Relaxed surfaces of CaSnGeO5 (P-1)

Miller indices refer to the conventional cell with roughly a = 5.5 Å, b = 5.8 Å, c = 7.3 Å, alpha = 106.8°, beta = 100.7°, gamma = 106.6°. A slab's termination, or an adsorbate's site, needn't be the most stable one. Unless it was free, the lattice is the bulk crystal's, which may come from another functional.

A (10-1) slab (6 Ca, 6 Ge, 30 O and 6 Sn atoms), relaxed in r2SCAN with the first 20 atoms held:
48
Lattice="5.7483 0 0 2.2113 7.4011 0 0 0 29.5752" pbc="T T F"
Sn 3.161 4.85 11.709
Ca 6.079 6.764 12.314
O 4.237 3.377 12.456
O 1.373 4.353 12.685
O 5.478 1.023 13.127
O 2.612 1.187 13.21
O 3.807 6.065 13.315
Ge 1.199 0.329 13.778
Sn 4.111 2.3 14.112
Ge 7.022 4.271 14.445
O 6.625 5.936 14.908
O 5.609 3.413 15.014
O 2.744 3.576 15.097
O 1.1 0.246 15.538
O 3.985 1.222 15.767
Ca 4.354 5.237 15.909
Sn 7.272 7.15 16.514
Ca 2.23 1.662 17.119
O 2.599 5.677 17.261
O 5.483 6.653 17.49
O 2.778 2.334 7.682
Ca 1.923 4.341 7.844
O 3.503 6.087 8.301
O 6.467 6.462 8.316
O 5.582 3.932 8.669
Ge 5.067 5.548 8.979
Ge 2.928 2.03 9.344
Sn 2.227 7.362 9.338
O 1.463 1.183 9.968
O 4.406 1.343 10.048
O 2.549 3.628 10.115
O 4.873 5.575 10.741
Ca 5.974 3.024 10.963
O 2.042 6.31 10.965
O 5.736 1.011 18.039
O 3.861 3.38 17.975
O 6.791 3.535 17.999
Ge 5.368 2.677 18.512
Sn 2.46 4.654 18.982
Ge 5.341 6.604 19.244
O 2.684 0.894 19.637
O 6.881 6.041 19.846
O 3.917 5.822 19.872
O 5.356 2.486 20.249
Ca 0.333 0.233 20.682
O 2.417 3.609 20.721
Sn 3.559 2.114 21.067
O 4.331 0.773 22.145

A (-112) slab (8 Ca, 8 Ge, 40 O and 8 Sn atoms), relaxed in r2SCAN with the first 28 atoms held:
64
Lattice="6.7282 0 0 -3.1431 11.4504 0 0 0 24.747" pbc="T T F"
O 1.94 0.037 10.317
Ca 2.436 2.37 10.442
O 3.281 9.433 10.493
Ge 4.407 8.101 10.655
Sn 0 0 11.047
O -0.164 4.927 10.969
Sn 1.793 5.725 11.047
O 3.749 6.523 11.124
Ge -0.822 3.349 11.439
O 0.304 2.017 11.6
Ca 1.149 9.08 11.652
O 1.645 11.413 11.777
O 2.479 4.089 11.906
O -1.154 8.449 11.931
O 1.227 6.699 12.816
O -2.406 11.059 12.841
O 5.156 3.734 12.97
O 2.912 1.68 13.147
Ca -1.076 6.067 13.095
Ge 4.038 0.348 13.308
O 3.052 8.624 13.623
Sn 3.216 3.697 13.7
Sn -1.719 9.422 13.7
O 0.237 10.22 13.778
Ge 2.395 7.046 14.092
Ca 0.781 1.327 14.305
O 3.521 5.715 14.254
O 1.276 3.66 14.43
O -1.623 10.63 7.484
O 2.288 7.701 7.659
O -0.263 6.063 7.779
O 5.169 3.979 7.976
Ca 3.182 9.76 8.103
Ca 3.846 6.03 8.184
O 3.436 1.27 8.351
Sn 0.482 7.819 8.471
Ge 0.179 4.532 8.563
Sn 5.272 2.055 8.651
Ge -0.523 11.136 8.674
O 0.504 2.808 8.806
O 0.699 9.812 8.849
O -1.647 7.931 9.028
O 1.907 4.957 9.12
O 6.011 0.315 9.177
O 1.001 7.375 10.301
O 4.64 2.804 10.39
O 5.305 0.893 14.357
O -0.928 7.773 14.446
O 3.934 3.382 15.57
O -1.834 10.191 15.627
O 1.72 7.217 15.719
O 2.713 0.889 15.941
O -0.626 5.335 15.898
Sn 4.673 1.643 16.096
Ge 0.596 4.011 16.073
Ge -0.105 10.615 16.184
Sn -0.409 7.328 16.276
O -0.22 2.427 16.396
Ca 3.62 5.387 16.644
Ca 2.955 9.118 16.563
O 1.633 11.169 16.771
O 0.336 9.084 16.968
O 4.513 7.447 17.088
O 1.696 4.518 17.263

A (100) slab (6 Ca, 6 Ge, 30 O and 6 Sn atoms), relaxed in r2SCAN:
48
Lattice="5.7483 0 0 -1.8993 7.0076 0 0 0 31.3139" pbc="T T F"
O -0.411 2.744 8.074
Ca 0.277 0.743 8.804
O 3.638 5.249 8.907
Ge -0.708 4.115 9.06
O 0.512 5.374 9.17
O 4.121 0.446 9.908
Sn 2.157 5.426 10.321
O 4.763 3.271 10.645
Sn 3.251 1.951 10.814
O 1.988 3.459 10.756
O 1.403 0.932 10.932
O 3.571 5.767 11.858
O 0.82 5.632 12.074
Ge -0.651 6.593 12.093
Ca 0.425 2.993 12.344
O 3.782 1.582 12.729
O 0.925 0.436 13.626
Ca 2.425 6.303 13.812
O 1.984 3.539 14.074
Ge 3.44 2.568 14.168
O -0.915 3.613 14.231
O 0.737 5.692 15.231
O 3.302 1.338 15.4
Sn 1.523 0.264 15.657
Sn 0.574 3.768 15.657
O 3.594 6.198 15.914
O 0.41 1.844 16.083
O 2.062 3.923 17.083
Ge 3.455 4.968 17.146
O -0.837 3.997 17.24
Ca 4.47 1.233 17.502
O 2.122 0.092 17.688
O 3.113 5.954 18.585
Ca 0.722 4.542 18.97
Ge 1.798 0.943 19.221
O 0.327 1.904 19.24
O 3.325 1.769 19.456
O -0.256 6.604 20.382
Sn 3.644 5.585 20.5
O -0.841 4.077 20.558
O 2.133 4.265 20.669
Sn 4.738 2.11 20.993
O 4.674 0.082 21.406
O 0.636 2.162 22.144
Ge 1.856 3.421 22.254
O 3.257 2.287 22.407
Ca 0.87 6.793 22.51
O 1.558 4.792 23.24

A (1-10) slab (6 Ca, 6 Ge, 30 O and 6 Sn atoms), relaxed in r2SCAN with the first 19 atoms held:
48
Lattice="6.7282 0 0 -2.8475 6.6787 0 0 0 28.7633" pbc="T T F"
O -1.571 6.214 11.791
O 3.749 3.9 12.059
O 1.106 5.152 12.156
Ca 5.652 2.057 12.893
Ge 4.407 5.231 13.027
O 1.227 2.662 13.226
O 3.521 0.923 13.316
O 3.281 6.168 13.987
O -1.154 4.429 14.078
Ge 2.395 1.859 14.277
Ca 1.149 5.034 14.411
O 5.696 1.938 15.148
O 3.052 3.191 15.245
O 1.644 0.877 15.513
Sn 6.433 0.275 15.926
Sn 5.009 3.614 15.926
O 1.645 6.351 16.34
O 0.237 4.037 16.607
O 4.322 5.29 16.705
O 0.819 3.561 7.51
Ca 2.242 1.868 8.312
O 4.415 2.6 8.615
O 0.144 0.769 8.754
Ge 0.663 4.451 8.921
O -0.094 5.992 9.336
Ge 5.69 1.826 9.447
O 2.263 4.478 9.685
Ca 4.303 5.433 9.713
O -0.083 3.274 10.237
O 2.337 1.753 10.596
O 5.108 0.937 10.923
Sn 3.228 0.139 11.329
Sn 1.874 3.47 11.418
Ca 2.175 2.163 17.456
Ge 0.865 5.375 17.547
O 4.397 2.691 17.705
O 0.043 1.103 17.878
O -0.244 6.372 18.453
O 1.998 4.5 18.613
Ge 5.514 1.938 18.818
Ca 4.187 5.624 19.063
O -0.553 3.289 19.725
O 4.888 0.666 19.824
O 2.586 2.28 20.125
Sn 3.006 0.227 20.447
Sn 1.275 3.69 20.36
O -1.652 6.5 20.862
O 1.08 5.294 21.38

A (1-12) slab (8 Ca, 8 Ge, 40 O and 8 Sn atoms), relaxed in r2SCAN with the first 28 atoms held:
64
Lattice="6.7282 0 0 -2.5518 11.1252 0 0 0 25.1567" pbc="T T F"
O 3.348 2.236 10.475
O -0.858 3.902 10.815
Ge 4.702 5.224 10.867
Ca -0.116 10.991 10.925
O -1.275 6.8 10.959
Sn 5.304 1.922 11.213
Sn 0.664 7.485 11.213
Ca 1.445 3.979 11.501
O 2.604 8.17 11.467
Ge 3.355 9.746 11.559
O 2.187 11.068 11.611
O 0.533 1.609 11.951
O -0.072 9.079 12.125
O 3.576 4.978 12.185
O 4.618 2.25 13.031
O 0.969 6.351 12.971
O 4.013 9.72 13.206
O 2.358 0.262 13.546
Ge 1.19 1.583 13.597
O 1.941 3.159 13.689
Ca 3.1 7.351 13.655
Sn 3.881 3.844 13.944
Sn -0.759 9.407 13.944
Ca 4.661 0.338 14.232
O -0.907 4.529 14.198
Ge -0.157 6.106 14.29
O -1.325 7.427 14.342
O 1.197 9.094 14.682
O 3.869 2.639 7.553
O 2.665 7.141 7.66
O 0.045 5.626 7.776
O 4.151 9.113 7.996
Ca 5.739 3.638 8.272
Ge 2.296 8.739 8.339
O 2.103 10.487 8.368
Sn 1.868 5.501 8.532
Ca -1.375 7.212 8.479
O 1.832 0.653 8.654
Ge 2.744 2.219 8.745
Sn 4.103 11.028 8.67
O 1.509 3.52 8.851
O 4.003 5.251 9.21
O 0.773 8.36 9.279
O 6 1.622 9.354
O 1.451 5.869 10.401
O -2.15 10.121 10.408
O -0.033 1.209 14.748
O 3.094 5.461 14.756
O -1.454 9.707 15.803
O 3.772 2.969 15.878
O 0.542 6.078 15.946
O 3.036 7.809 16.306
Ge 1.801 9.11 16.411
Sn 0.442 0.301 16.487
O 2.713 10.676 16.503
Sn 2.677 5.828 16.625
Ca -0.808 4.117 16.678
O 2.442 0.842 16.788
Ge 2.25 2.59 16.818
Ca -1.194 7.691 16.885
O 0.395 2.216 17.161
O 4.501 5.704 17.381
O 1.88 4.188 17.497
O 0.676 8.69 17.604

A (1-20) slab (8 Ca, 8 Ge, 40 O and 8 Sn atoms), relaxed in r2SCAN:
64
Lattice="7.2604 0 0 -3.4867 10.2645 0 0 0 26.2007" pbc="T T F"
O 2.052 6.463 7.869
O 1.379 3.257 8.026
O -1.868 10.246 8.056
O 4.336 4.312 8.281
Ge 2.902 3.428 8.775
Ca -0.695 3.589 8.796
Ca 4.081 6.465 8.839
O -0.227 8.173 8.817
Sn -0.033 10.15 8.947
Ge 0.896 6.812 9.058
O 1.996 9.818 9.072
Sn 0.088 0.058 9.214
O 3.746 1.834 9.181
O -0.354 5.644 9.637
O 0.068 1.749 10.212
O 2.58 3.916 10.495
O 1.956 7.011 10.484
O -3.009 8.893 10.558
O 4.48 5.996 11.04
O -0.424 10.122 10.969
O 5.828 3.532 11.509
Ge -1.612 8.987 11.643
Ca 3.444 2.19 11.721
Sn 2.655 5.527 11.748
Sn -0.955 5.579 11.662
Ca 1.813 8.89 11.72
Ge -0.47 2.109 11.875
O -0.619 7.604 12.068
O 5.64 0.892 12.406
O 0.814 5.155 12.433
O 0.908 2.209 12.932
O 2.876 7.171 13.015
O -2.221 9.474 13.186
O 3.235 4.172 13.269
O 3.329 1.225 13.768
O -1.498 5.488 13.795
O 1.275 9.04 14.132
Ge 4.612 4.271 14.326
Sn 5.098 0.802 14.539
Sn 1.488 0.854 14.453
Ca 0.698 4.191 14.48
Ca -1.158 7.755 14.481
Ge 2.268 7.658 14.557
O 5.574 2.848 14.692
O 6.922 0.384 15.16
O 1.08 6.523 15.232
O 3.665 7.752 15.642
O 1.562 2.464 15.706
O -1.3 9.634 15.717
O 4.074 4.631 15.988
O 4.496 0.736 16.564
O 0.396 4.546 17.02
Sn 4.055 6.322 16.987
O -1.34 6.827 17.129
Ge -0.24 9.833 17.143
Sn 0.689 6.495 17.254
Ca 4.837 2.791 17.404
Ge 1.241 2.953 17.426
O 0.883 8.472 17.383
Ca -3.426 10.18 17.362
O -0.194 2.069 17.92
O 2.524 6.399 18.144
O 2.764 3.124 18.175
O -1.397 10.181 18.332

A (01-2) slab (8 Ca, 8 Ge, 40 O and 8 Sn atoms), relaxed in r2SCAN:
64
Lattice="5.5725 0 0 -0.7152 10.8452 0 0 0 29.6975" pbc="T T F"
O 0.737 3.509 8.337
O 0.138 8.933 8.351
Ca 4.696 2.312 9.198
O 0.847 6.299 9.289
O 3.511 0.211 9.425
Ge 1.273 8.013 9.354
O 3.039 8.137 9.608
O 0.599 0.646 9.651
Sn 1.525 4.392 9.817
Sn 4.418 9.722 9.782
Ge 2.18 0.896 10.376
O 2.614 2.612 10.356
Ca 4.608 6.507 10.793
O 0.427 8.543 10.845
O -0.195 4.144 10.945
O 2.7 5.283 11.151
O 3.879 9.909 11.706
O 1.9 0.38 12.072
O 4.786 1.803 12.474
Ge 5.29 3.47 12.562
Ca 2.021 8.954 12.551
O 0.688 6.533 12.826
O 3.585 7.147 12.927
Sn 0.048 0.009 13.1
Sn 2.41 5.413 13.153
O 1.258 3.689 13.376
O 4.06 4.199 13.589
Ge -0.481 7.382 13.84
Ca 2.843 1.954 13.857
O 0.061 9.045 13.893
O 3.101 10.59 14.229
O 0.998 0.9 14.588
O 2.17 5.615 15.109
O 4.924 6.77 15.469
Ca 0.325 4.561 15.841
O 2.392 8.315 15.805
Ge 2.934 9.978 15.857
O 4.68 2.316 16.109
O 1.91 2.826 16.322
Sn 0.758 1.102 16.545
Sn 3.12 6.506 16.598
O 4.44 10.214 16.77
O 1.765 10.827 16.871
Ge 3.451 3.045 17.135
Ca 0.432 8.406 17.147
O 3.955 4.713 17.224
O 1.268 6.135 17.626
O 4.147 7.451 17.992
O 0.468 1.232 18.547
O 3.363 2.371 18.753
Ca 4.133 0.008 18.904
O 2.026 8.817 18.852
O 0.554 3.903 19.342
Ge 0.988 5.619 19.321
Sn 1.643 2.123 19.881
Sn 3.607 7.638 19.916
O 2.569 5.869 20.046
O -0.586 9.223 20.09
O -0.343 6.304 20.272
Ge 1.18 9.348 20.343
O 2.321 0.216 20.409
Ca 4.044 4.203 20.499
O 2.315 8.427 21.347
O 2.431 3.006 21.361

A (10-2) slab (8 Ca, 8 Ge, 40 O and 8 Sn atoms), relaxed in r2SCAN with the first 26 atoms held:
64
Lattice="5.7483 0 0 0.5737 10.8253 0 0 0 27.5204" pbc="T T F"
Ge 2.911 1.914 11.542
Ca 6.079 7.396 11.811
O 1.941 9.244 11.802
O 4.824 9.427 11.803
Sn 0 0 12.118
Sn 3.161 5.413 12.118
O 1.498 1.398 12.432
O 4.381 1.581 12.434
Ca 0.243 3.43 12.425
Ge 3.411 8.911 12.694
O 3.807 7.214 13.018
O 1.373 5.4 13.213
O 4.237 4.424 13.441
O 6.196 10.595 14.079
O 3.312 9.618 14.307
O 0.877 7.805 14.503
Ge 1.274 6.107 14.827
Ca 3.868 0.764 15.095
O 5.478 2.612 15.087
O 2.612 2.795 15.088
Sn 4.111 4.193 15.403
Sn 1.523 9.606 15.403
O 5.609 5.591 15.717
O 2.744 5.774 15.718
Ca 4.354 7.623 15.71
Ge 1.199 2.279 15.978
O 1.014 1.622 7.918
O 4.85 10.765 7.87
O 4.241 3.403 8.12
O 3.554 5.667 8.383
O 0.752 5.478 8.569
O 1.09 8.571 8.58
Ca 2.571 10.61 8.581
Ca 2.035 3.49 8.682
Sn 5.028 1.699 8.825
Sn 2.242 6.944 8.981
Ge 5.338 9.468 8.962
Ge 4.976 4.765 9.222
O 3.853 8.574 9.16
O 3.143 1.343 9.9
O 6.23 10.765 10.027
O 5.728 3.205 10.102
O 4.804 5.561 10.871
O 2.092 6.579 10.876
O 2.549 3.635 11.265
O 1.562 0.558 16.256
O 2.593 8.439 16.645
O 5.629 9.458 16.649
O 4.131 0.988 17.419
O 4.202 4.254 17.493
O 0.968 2.85 17.62
Ge 5.457 10.253 18.299
O 0.831 6.445 18.36
Sn 2.442 8.074 18.54
Ge 5.095 5.55 18.558
Sn 4.831 2.494 18.696
Ca 2.076 0.703 18.839
Ca 2.114 4.409 18.94
O 3.595 6.448 18.941
O 3.933 9.541 18.951
O 1.131 9.352 19.138
O 5.618 0.79 19.401
O 3.096 2.571 19.602
O 5.583 4.253 19.65

A (011) slab (6 Ca, 6 Ge, 30 O and 6 Sn atoms), relaxed in r2SCAN with the first 19 atoms held:
48
Lattice="5.5725 0 0 -0.2105 10.3705 0 0 0 26.3569" pbc="T T F"
Sn 3.144 1.122 11.178
O 1.397 7.418 11.31
Ca 1.001 3.826 11.539
O 3.214 9.634 11.773
O 4.839 1.779 12.257
Ge 4.129 5.541 12.669
O 1.982 1.72 12.818
O 3.972 7.266 12.934
Sn 2.194 8.409 12.947
O 0.416 9.553 12.96
O 2.617 4.728 13.075
Ge 0.47 0.907 13.224
O 5.332 4.669 13.637
O 1.174 7.185 14.12
Ca 3.598 2.622 14.354
O 2.991 9.401 14.584
Sn 1.455 5.326 14.715
O 5.491 1.252 14.847
Ca 4.884 8.031 15.076
O 0.922 0.986 7.55
Ca 2.275 9.826 8.247
O 0.883 8.118 8.754
Ge 0.216 1.402 9.029
O 5.483 3.206 9.303
O 3.551 8.024 9.269
O 4.219 0.663 9.448
O 2.272 5.443 9.356
Sn 3.836 4.287 9.593
Ge 2.074 7.247 9.662
O 1.319 0.612 10.224
O 2.762 2.967 10.5
Ca 5.116 8.768 10.655
O 4.762 5.241 11.052
O 1.822 3.548 15.486
O 3.259 6.01 15.583
Ge 2.436 9.866 16.148
O 2.509 1.212 16.256
Sn 0.698 2.231 16.422
O 4.659 3.47 16.376
O 0.324 5.99 16.407
O 0.902 9.068 16.498
Ge 4.32 5.177 16.78
O 3.612 9.056 17.237
Ca 1.903 6.979 17.926
O 0.094 1.209 18.006
Sn 5.354 9.642 18.125
O 3.608 5.593 18.265
O 0.565 8.341 19.226

A (012) slab (10 Ca, 10 Ge, 50 O and 10 Sn atoms), relaxed in r2SCAN:
80
Lattice="5.5725 0 0 -1.8998 14.9982 0 0 0 27.9071" pbc="T T F"
O -0.866 13.204 7.646
O 2.332 3.351 7.903
O 4.756 6.265 8.106
O 2.014 12.082 8.315
Ge 0.261 12.395 8.6
Ca 0.913 4.967 8.696
O 0.066 10.691 9.103
Sn 3.232 2.414 9.26
O 3.587 8.816 9.259
Sn 2.033 10.162 9.267
Ca 3.305 13.764 9.332
Ge 3.982 7.058 9.391
O 3.47 0.548 9.779
O 4.995 3.249 9.891
O 2.451 6.29 9.98
O -0.077 13.244 10.177
O 1.111 8.907 10.502
O 3.058 11.249 10.616
O 2.117 3.266 10.751
O -0.543 6.596 10.816
O 0.68 0.858 11.157
Ge 0.534 2.594 11.156
Ca -0.765 9.871 11.242
Sn 0.535 14.708 11.407
Sn 1.34 7.258 11.507
Ca 3.635 4.749 11.826
O 2.33 13.656 11.763
Ge 2.406 11.939 12.093
O 1.654 5.584 12.486
O 3.03 8.133 12.537
O 0.888 11.171 12.519
O -0.133 3.329 12.59
O 3.228 1.094 12.74
O -0.498 13.821 12.874
O 0.226 8.236 13.036
O 3.566 11.297 13.248
Ge 4.292 7.55 13.64
Ca 3.26 14.947 13.598
O 4.492 5.806 13.789
Sn 0.715 4.682 13.954
Sn -0.235 12.182 13.954
O 2.511 3.559 14.118
Ge 2.711 1.815 14.267
Ca 1.843 9.416 14.309
O 1.537 13.066 14.659
O 1.205 1.129 14.871
O 0.029 10.542 15.033
O 3.775 8.271 15.168
O 1.563 6.036 15.317
O 3.973 1.232 15.37
O -0.224 3.781 15.421
O -1.357 13.192 15.388
Ge 2.698 12.424 15.814
Ca 3.368 4.616 16.081
O 2.773 10.707 16.145
Sn 0.09 2.107 16.4
Sn -1.004 9.655 16.5
Ca 0.296 14.492 16.665
Ge 0.896 6.771 16.751
O 0.751 8.507 16.751
O 1.973 2.769 17.091
O -0.686 6.099 17.156
O 2.046 13.114 17.291
O 0.319 0.458 17.405
O -0.393 11.119 17.73
O 4.552 3.075 17.927
O 2.008 6.116 18.016
O 3.533 8.817 18.128
Ge 3.021 2.307 18.516
O 3.416 0.549 18.648
Sn 3.771 6.951 18.647
Ca 1.798 10.599 18.575
Sn 3.07 14.201 18.64
O -0.535 13.672 18.805
Ca 0.518 4.398 19.211
Ge -0.731 11.968 19.307
O 3.089 12.281 19.592
O 2.247 3.1 19.801
O 4.671 6.014 20.004
O 0.397 11.159 20.261
